Relaxed structures: Fm-3m Cu(100) on Cmmm Ta5B6(010)

8 cells of Cu(100) on 5 of Ta5B6(010), with [010] along [201]; the film is strained by +2.8% and −1.7% in the plane and −0.6% along its normal. The learned potential PET-MAD placed the film on the substrate, for up to three pairs of terminations. DFT then relaxed up to 6 Å on each side of the interface, with the rest of the substrate held and the rest of the film rigid, and the same atoms of each slab alone.

The interface (B60Cu56Ta50), relaxed in r2SCAN+rVV10:
166
Lattice="-6.28 3.2814 0 -3.14 -6.5629 0 0 0 48" pbc="T T F"
B -3.137 -4.926 7.314
B -6.277 -1.644 7.314
B -3.137 -1.645 7.314
B -6.277 1.637 7.314
B -3.137 1.637 7.314
Ta -7.847 -3.285 7.692
Ta -4.707 -3.285 7.692
Ta -7.847 -0.004 7.692
Ta -4.707 -0.004 7.692
Ta -1.567 -0.004 7.692
Ta -3.139 -4.925 9.593
Ta -6.279 -1.644 9.593
Ta -3.139 -1.644 9.593
Ta -6.279 1.637 9.593
Ta -3.139 1.637 9.593
B -7.85 -3.284 10.272
B -4.71 -3.284 10.272
B -7.85 -0.003 10.272
B -4.71 -0.003 10.272
B -1.57 -0.003 10.272
B -6.28 -3.284 11.353
B -3.14 -3.284 11.353
B -6.28 -0.002 11.353
B -3.14 -0.002 11.353
B -6.28 3.279 11.353
Ta -4.71 -4.924 12.072
Ta -7.85 -1.643 12.072
Ta -4.71 -1.643 12.072
Ta -1.57 -1.643 12.072
Ta -4.71 1.639 12.072
Ta -6.28 -3.281 13.875
Ta -3.14 -3.281 13.875
Ta -6.28 0 13.875
Ta -3.14 0 13.875
Ta 0 0 13.875
B -4.71 -4.922 14.593
B -7.85 -1.641 14.593
B -4.71 -1.641 14.593
B -1.57 -1.641 14.593
B -4.71 1.641 14.593
B -3.14 -4.922 15.566
B -6.28 -1.641 15.566
B -3.14 -1.641 15.566
B -6.28 1.641 15.566
B -3.14 1.641 15.566
Ta -7.85 -3.281 16.461
Ta -4.71 -3.281 16.461
Ta -1.57 -3.281 16.461
Ta -4.71 0 16.461
Ta -1.57 0 16.461
B -3.14 -4.922 17.357
B -6.28 -1.641 17.357
B -3.14 -1.641 17.357
B -6.28 1.641 17.357
B -3.14 1.641 17.357
B -4.71 -4.922 18.329
B -7.85 -1.641 18.329
B -4.71 -1.641 18.329
B -1.57 -1.641 18.329
B -4.71 1.641 18.329
Ta -6.28 -3.281 19.048
Ta -3.14 -3.281 19.048
Ta -6.28 0 19.048
Ta -3.14 0 19.048
Ta 0 0 19.048
Ta -4.71 -4.922 20.853
Ta -7.85 -1.641 20.853
Ta -4.71 -1.641 20.853
Ta -1.57 -1.641 20.853
Ta -4.71 1.641 20.853
B -6.28 -3.281 21.582
B -3.14 -3.281 21.582
B -6.28 0 21.582
B -3.14 0 21.582
B 0 0 21.582
B -7.85 -3.281 22.641
B -4.71 -3.281 22.641
B -1.57 -3.281 22.641
B -4.71 0 22.641
B -1.57 0 22.641
Ta -3.14 -4.922 23.371
Ta -6.28 -1.641 23.371
Ta -3.14 -1.641 23.371
Ta -6.28 1.641 23.371
Ta -3.14 1.641 23.371
Ta -7.85 -3.281 25.175
Ta -4.713 -3.283 25.191
Ta -1.568 -3.276 25.182
Ta -4.712 -0.005 25.182
Ta -1.567 0.002 25.191
B -6.276 -4.921 25.935
B -3.144 -4.923 25.935
B -6.285 -1.636 25.922
B -3.14 -1.64 25.917
B -6.275 1.636 25.922
B -7.851 -1.642 26.895
B -4.715 -1.641 26.909
B -1.564 -1.64 26.908
B -4.708 1.643 26.895
B -4.71 -4.922 26.958
Ta -3.127 -3.28 27.734
Ta -3.153 -0.001 27.734
Ta -6.29 -3.265 27.758
Ta -6.28 0 27.806
Ta -6.27 3.266 27.758
B -4.719 -1.679 28.631
B -7.879 -1.621 28.602
B -1.56 -1.602 28.631
B -4.68 1.622 28.601
B -4.71 -4.922 28.731
Cu -2.984 -5.24 30.089
Cu -6.434 -4.604 30.088
Cu -4.402 -3.156 30.08
Cu -1.745 -3.008 30.079
Cu -6.538 -1.789 30.089
Cu -4.534 -0.272 30.079
Cu -1.878 -0.124 30.08
Cu -6.021 1.791 30.089
Cu -7.847 -3.28 31.832
Cu -3.138 -1.639 31.827
Cu -4.709 -4.919 31.948
Cu -6.279 0.003 31.935
Cu -2.359 -4.098 32.09
Cu -5.49 -2.471 32.096
Cu -0.785 -0.803 32.096
Cu -3.917 0.819 32.09
Cu -3.127 -5.747 33.758
Cu -6.289 -4.092 33.758
Cu -3.915 -3.276 33.769
Cu -1.576 -2.448 33.756
Cu -7.063 -1.638 33.765
Cu -4.699 -0.829 33.757
Cu -2.36 -0.001 33.769
Cu -5.492 1.644 33.765
Cu -4.707 -4.919 35.496
Cu -2.352 -4.099 35.496
Cu -7.847 -3.279 35.496
Cu -5.492 -2.458 35.496
Cu -3.137 -1.638 35.496
Cu -0.782 -0.818 35.496
Cu -6.277 0.003 35.496
Cu -3.922 0.823 35.496
Cu -3.137 -5.738 37.237
Cu -6.277 -4.098 37.237
Cu -3.922 -3.277 37.237
Cu -1.567 -2.457 37.237
Cu -7.062 -1.637 37.237
Cu -4.707 -0.816 37.237
Cu -2.352 0.004 37.237
Cu -5.492 1.645 37.237
Cu -4.709 -4.92 39.004
Cu -2.354 -4.1 39.004
Cu -7.849 -3.28 39.004
Cu -5.494 -2.459 39.004
Cu -3.139 -1.639 39.004
Cu -0.784 -0.819 39.004
Cu -6.279 0.002 39.004
Cu -3.924 0.822 39.004
Cu -3.139 -5.74 40.709
Cu -6.279 -4.099 40.709
Cu -3.924 -3.279 40.709
Cu -1.569 -2.459 40.709
Cu -7.064 -1.638 40.709
Cu -4.709 -0.818 40.709
Cu -2.354 0.002 40.709
Cu -5.494 1.643 40.709

The strained slab of Fm-3m Cu(100) alone (Cu56), relaxed in r2SCAN+rVV10:
56
Lattice="-6.28 3.2814 0 -3.14 -6.5629 0 0 0 24" pbc="T T F"
Cu -3.135 -5.737 6.69
Cu -6.274 -4.096 6.69
Cu -3.92 -3.276 6.69
Cu -1.564 -2.456 6.69
Cu -7.059 -1.635 6.69
Cu -4.705 -0.815 6.69
Cu -2.349 0.005 6.69
Cu -5.489 1.646 6.69
Cu -4.704 -4.917 8.418
Cu -2.349 -4.096 8.418
Cu -7.844 -3.276 8.418
Cu -5.489 -2.456 8.418
Cu -3.134 -1.635 8.418
Cu -0.779 -0.815 8.418
Cu -6.274 0.005 8.418
Cu -3.919 0.826 8.418
Cu -3.134 -5.737 10.211
Cu -6.274 -4.096 10.211
Cu -3.919 -3.276 10.211
Cu -1.564 -2.456 10.211
Cu -7.059 -1.635 10.211
Cu -4.704 -0.815 10.211
Cu -2.349 0.006 10.211
Cu -5.489 1.646 10.211
Cu -4.704 -4.917 11.998
Cu -2.349 -4.096 11.998
Cu -7.844 -3.276 11.998
Cu -5.489 -2.455 11.998
Cu -3.134 -1.635 11.998
Cu -0.779 -0.815 11.998
Cu -6.274 0.006 11.998
Cu -3.919 0.826 11.998
Cu -3.134 -5.736 13.739
Cu -6.274 -4.095 13.739
Cu -3.919 -3.274 13.739
Cu -1.564 -2.454 13.739
Cu -7.059 -1.634 13.739
Cu -4.704 -0.813 13.739
Cu -2.349 0.007 13.739
Cu -5.489 1.648 13.739
Cu -4.706 -4.918 15.506
Cu -2.351 -4.097 15.506
Cu -7.846 -3.277 15.506
Cu -5.491 -2.456 15.506
Cu -3.136 -1.636 15.506
Cu -0.781 -0.816 15.506
Cu -6.276 0.005 15.506
Cu -3.921 0.825 15.506
Cu -3.136 -5.737 17.211
Cu -6.276 -4.097 17.211
Cu -3.921 -3.276 17.211
Cu -1.566 -2.456 17.211
Cu -7.061 -1.636 17.211
Cu -4.706 -0.815 17.211
Cu -2.351 0.005 17.211
Cu -5.491 1.646 17.211

The interface (B60Cu56Ta50), relaxed in r2SCAN+rVV10:
166
Lattice="-6.28 3.2814 0 -3.14 -6.5629 0 0 0 48" pbc="T T F"
B -9.415 -3.283 7.343
B -6.275 -3.283 7.343
B -3.135 -3.283 7.343
B -6.275 -0.001 7.343
B -3.135 -0.001 7.343
Ta -4.705 -4.924 7.722
Ta -7.845 -1.642 7.722
Ta -4.705 -1.642 7.722
Ta -1.565 -1.642 7.722
Ta -4.705 1.639 7.722
Ta -6.278 -3.282 9.62
Ta -3.138 -3.282 9.62
Ta -6.278 -0.001 9.62
Ta -3.138 -0.001 9.62
Ta -6.278 3.281 9.62
B -4.709 -4.923 10.278
B -7.849 -1.642 10.278
B -4.709 -1.642 10.278
B -1.569 -1.642 10.278
B -4.709 1.64 10.278
B -3.14 -4.923 11.289
B -6.28 -1.642 11.289
B -3.14 -1.642 11.289
B -6.28 1.64 11.289
B -3.14 1.64 11.289
Ta -7.85 -3.281 12.167
Ta -4.71 -3.281 12.167
Ta -1.57 -3.281 12.167
Ta -4.71 0 12.167
Ta -1.57 0 12.167
B -3.14 -4.922 13.063
B -6.28 -1.641 13.063
B -3.14 -1.641 13.063
B -6.28 1.641 13.063
B -3.14 1.641 13.063
B -4.71 -4.922 14.036
B -7.85 -1.641 14.036
B -4.71 -1.641 14.036
B -1.57 -1.641 14.036
B -4.71 1.641 14.036
Ta -6.28 -3.281 14.754
Ta -3.14 -3.281 14.754
Ta -6.28 0 14.754
Ta -3.14 0 14.754
Ta 0 0 14.754
Ta -4.71 -4.922 16.559
Ta -7.85 -1.641 16.559
Ta -4.71 -1.641 16.559
Ta -1.57 -1.641 16.559
Ta -4.71 1.641 16.559
B -6.28 -3.281 17.288
B -3.14 -3.281 17.288
B -6.28 0 17.288
B -3.14 0 17.288
B 0 0 17.288
B -7.85 -3.281 18.347
B -4.71 -3.281 18.347
B -1.57 -3.281 18.347
B -4.71 0 18.347
B -1.57 0 18.347
Ta -3.14 -4.922 19.077
Ta -6.28 -1.641 19.077
Ta -3.14 -1.641 19.077
Ta -6.28 1.641 19.077
Ta -3.14 1.641 19.077
Ta -7.85 -3.281 20.881
Ta -4.71 -3.281 20.881
Ta -1.57 -3.281 20.881
Ta -4.71 0 20.881
Ta -1.57 0 20.881
B -3.14 -4.922 21.6
B -6.28 -1.641 21.6
B -3.14 -1.641 21.6
B -6.28 1.641 21.6
B -3.14 1.641 21.6
B -4.71 -4.922 22.573
B -7.85 -1.641 22.573
B -4.71 -1.641 22.573
B -1.57 -1.641 22.573
B -4.71 1.641 22.573
Ta -9.417 -3.282 23.457
Ta -6.282 -3.28 23.457
Ta -3.142 -3.282 23.451
Ta -6.28 0 23.45
Ta -3.138 0.001 23.451
B -4.709 -4.922 24.354
B -7.848 -1.642 24.362
B -4.708 -1.636 24.359
B -1.571 -1.644 24.359
B -4.71 1.643 24.362
B -6.277 -4.917 25.365
B -3.141 -4.926 25.365
B -6.282 -1.635 25.362
B -3.139 -1.64 25.37
B -6.276 1.637 25.362
Ta -4.712 -3.276 26.037
Ta -1.572 -3.285 26.05
Ta -4.706 0.005 26.049
Ta -1.565 -0.004 26.037
Ta -7.849 -3.281 26.083
Ta -3.147 -4.892 27.873
Ta -6.257 -1.645 27.852
Ta -6.299 1.647 27.852
Ta -3.129 1.613 27.873
Ta -3.138 -1.639 27.956
B -4.721 -3.289 28.382
B -7.847 -0.011 28.416
B -4.709 0.014 28.415
B -1.554 0.01 28.381
B -7.847 -3.28 28.587
Cu -3.295 -6.378 30.016
Cu -6.117 -3.466 30.018
Cu -7.647 -1.458 30.043
Cu -4.907 1.46 30.043
Cu -3.581 -3.373 30.118
Cu -1.396 -2.133 30.139
Cu -4.875 -1.146 30.137
Cu -2.689 0.099 30.119
Cu -4.699 -4.919 31.795
Cu -7.844 -3.274 31.876
Cu -3.134 -1.633 31.938
Cu -6.27 0.005 31.864
Cu -2.369 -4.082 32.065
Cu -5.486 -2.439 32.051
Cu -0.779 -0.835 32.052
Cu -3.892 0.821 32.065
Cu -3.139 -5.735 33.717
Cu -6.263 -4.095 33.718
Cu -3.928 -3.278 33.742
Cu -1.553 -2.464 33.738
Cu -7.061 -1.637 33.733
Cu -4.709 -0.802 33.736
Cu -2.334 0.011 33.742
Cu -5.481 1.652 33.734
Cu -4.701 -4.914 35.471
Cu -2.346 -4.094 35.471
Cu -7.841 -3.274 35.471
Cu -5.486 -2.453 35.471
Cu -3.131 -1.633 35.471
Cu -0.776 -0.813 35.471
Cu -6.271 0.008 35.471
Cu -3.916 0.828 35.471
Cu -3.131 -5.733 37.212
Cu -6.271 -4.093 37.212
Cu -3.916 -3.272 37.212
Cu -1.561 -2.452 37.212
Cu -7.056 -1.632 37.212
Cu -4.701 -0.811 37.212
Cu -2.346 0.009 37.212
Cu -5.486 1.65 37.212
Cu -4.702 -4.915 38.978
Cu -2.347 -4.095 38.978
Cu -7.842 -3.275 38.978
Cu -5.487 -2.454 38.978
Cu -3.132 -1.634 38.978
Cu -0.777 -0.814 38.978
Cu -6.272 0.007 38.978
Cu -3.917 0.827 38.978
Cu -3.133 -5.735 40.684
Cu -6.273 -4.094 40.684
Cu -3.918 -3.274 40.684
Cu -1.563 -2.454 40.684
Cu -7.058 -1.633 40.684
Cu -4.703 -0.813 40.684
Cu -2.348 0.007 40.684
Cu -5.488 1.648 40.684

The interface (B60Cu56Ta50), relaxed in r2SCAN+rVV10:
166
Lattice="-6.28 3.2814 0 -3.14 -6.5629 0 0 0 48" pbc="T T F"
B -4.709 -4.923 7.179
B -7.849 -1.642 7.179
B -4.709 -1.642 7.179
B -1.569 -1.642 7.179
B -4.709 1.64 7.179
Ta -6.281 -3.285 7.92
Ta -3.141 -3.285 7.92
Ta -6.281 -0.004 7.92
Ta -3.141 -0.004 7.92
Ta -0.001 -0.004 7.92
B -4.712 -4.926 8.894
B -7.852 -1.644 8.894
B -4.712 -1.644 8.894
B -1.572 -1.644 8.894
B -4.712 1.637 8.894
B -3.143 -4.924 9.85
B -6.283 -1.642 9.85
B -3.143 -1.642 9.85
B -6.283 1.639 9.85
B -3.143 1.639 9.85
Ta -7.851 -3.283 10.573
Ta -4.711 -3.283 10.573
Ta -1.571 -3.283 10.573
Ta -4.711 -0.002 10.573
Ta -1.571 -0.002 10.573
Ta -3.14 -4.922 12.385
Ta -6.28 -1.641 12.385
Ta -3.14 -1.641 12.385
Ta -6.28 1.641 12.385
Ta -3.14 1.641 12.385
B -7.85 -3.281 13.114
B -4.71 -3.281 13.114
B -1.57 -3.281 13.114
B -4.71 0 13.114
B -1.57 0 13.114
B -6.28 -3.281 14.174
B -3.14 -3.281 14.174
B -6.28 0 14.174
B -3.14 0 14.174
B 0 0 14.174
Ta -4.71 -4.922 14.903
Ta -7.85 -1.641 14.903
Ta -4.71 -1.641 14.903
Ta -1.57 -1.641 14.903
Ta -4.71 1.641 14.903
Ta -6.28 -3.281 16.708
Ta -3.14 -3.281 16.708
Ta -6.28 0 16.708
Ta -3.14 0 16.708
Ta 0 0 16.708
B -4.71 -4.922 17.426
B -7.85 -1.641 17.426
B -4.71 -1.641 17.426
B -1.57 -1.641 17.426
B -4.71 1.641 17.426
B -3.14 -4.922 18.399
B -6.28 -1.641 18.399
B -3.14 -1.641 18.399
B -6.28 1.641 18.399
B -3.14 1.641 18.399
Ta -7.85 -3.281 19.294
Ta -4.71 -3.281 19.294
Ta -1.57 -3.281 19.294
Ta -4.71 0 19.294
Ta -1.57 0 19.294
B -3.14 -4.922 20.19
B -6.28 -1.641 20.19
B -3.14 -1.641 20.19
B -6.28 1.641 20.19
B -3.14 1.641 20.19
B -4.71 -4.922 21.163
B -7.85 -1.641 21.163
B -4.71 -1.641 21.163
B -1.57 -1.641 21.163
B -4.71 1.641 21.163
Ta -6.28 -3.281 21.881
Ta -3.14 -3.281 21.881
Ta -6.28 0 21.881
Ta -3.14 0 21.881
Ta 0 0 21.881
Ta -4.71 -4.922 23.689
Ta -7.849 -1.64 23.681
Ta -4.709 -1.64 23.689
Ta -1.567 -1.638 23.692
Ta -4.712 1.639 23.692
B -6.279 -3.277 24.407
B -3.14 -3.285 24.407
B -6.28 0.003 24.415
B -3.139 0 24.405
B -6.278 3.28 24.415
B -7.852 -3.276 25.496
B -4.709 -3.281 25.503
B -7.845 -0.005 25.496
B -4.707 0.003 25.501
B -1.57 -0.002 25.501
Ta -6.282 -4.916 26.181
Ta -3.142 -4.924 26.194
Ta -6.276 -1.638 26.194
Ta -3.135 -1.646 26.181
Ta -6.279 1.641 26.23
Ta -7.829 -3.28 28.003
Ta -1.587 -3.281 28.003
Ta -4.699 -0.026 28.019
Ta -1.578 0.028 28.019
Ta -4.708 -3.28 28.094
B -3.119 -1.631 28.538
B -3.157 1.633 28.539
B -3.136 -4.933 28.58
B -6.28 -1.627 28.579
B -6.277 1.641 28.756
Cu -9.22 -3.099 30.2
Cu -1.725 -1.463 30.165
Cu -6.476 -0.182 30.201
Cu -4.548 1.462 30.167
Cu -5.149 -5.015 30.266
Cu -2.97 -3.772 30.297
Cu -6.441 -2.79 30.294
Cu -4.263 -1.543 30.265
Cu -3.129 0.001 31.943
Cu -7.84 -1.638 32.02
Cu -6.274 1.647 32.031
Cu -4.704 -3.275 32.092
Cu -3.942 -5.721 32.221
Cu -7.056 -4.086 32.206
Cu -2.347 -2.475 32.207
Cu -5.46 -0.826 32.221
Cu -5.5 -4.92 33.899
Cu -3.122 -4.106 33.893
Cu -8.632 -3.28 33.888
Cu -6.28 -2.447 33.891
Cu -3.902 -1.633 33.898
Cu -1.569 -0.813 33.872
Cu -7.05 0.009 33.889
Cu -4.692 0.823 33.873
Cu -3.916 -5.737 35.628
Cu -7.056 -4.097 35.628
Cu -4.7 -3.276 35.628
Cu -2.345 -2.456 35.628
Cu -7.841 -1.636 35.628
Cu -5.486 -0.815 35.628
Cu -3.131 0.005 35.628
Cu -6.271 1.646 35.628
Cu -5.486 -4.916 37.369
Cu -3.131 -4.095 37.369
Cu -8.626 -3.275 37.369
Cu -6.271 -2.455 37.369
Cu -3.916 -1.634 37.369
Cu -1.56 -0.814 37.369
Cu -7.056 0.007 37.369
Cu -4.7 0.827 37.369
Cu -3.917 -5.738 39.136
Cu -7.057 -4.098 39.136
Cu -4.702 -3.277 39.136
Cu -2.347 -2.457 39.136
Cu -7.842 -1.637 39.136
Cu -5.487 -0.816 39.136
Cu -3.132 0.004 39.136
Cu -6.272 1.645 39.136
Cu -5.488 -4.917 40.841
Cu -3.133 -4.097 40.841
Cu -8.628 -3.277 40.841
Cu -6.273 -2.456 40.841
Cu -3.918 -1.636 40.841
Cu -1.563 -0.816 40.841
Cu -7.058 0.005 40.841
Cu -4.703 0.825 40.841
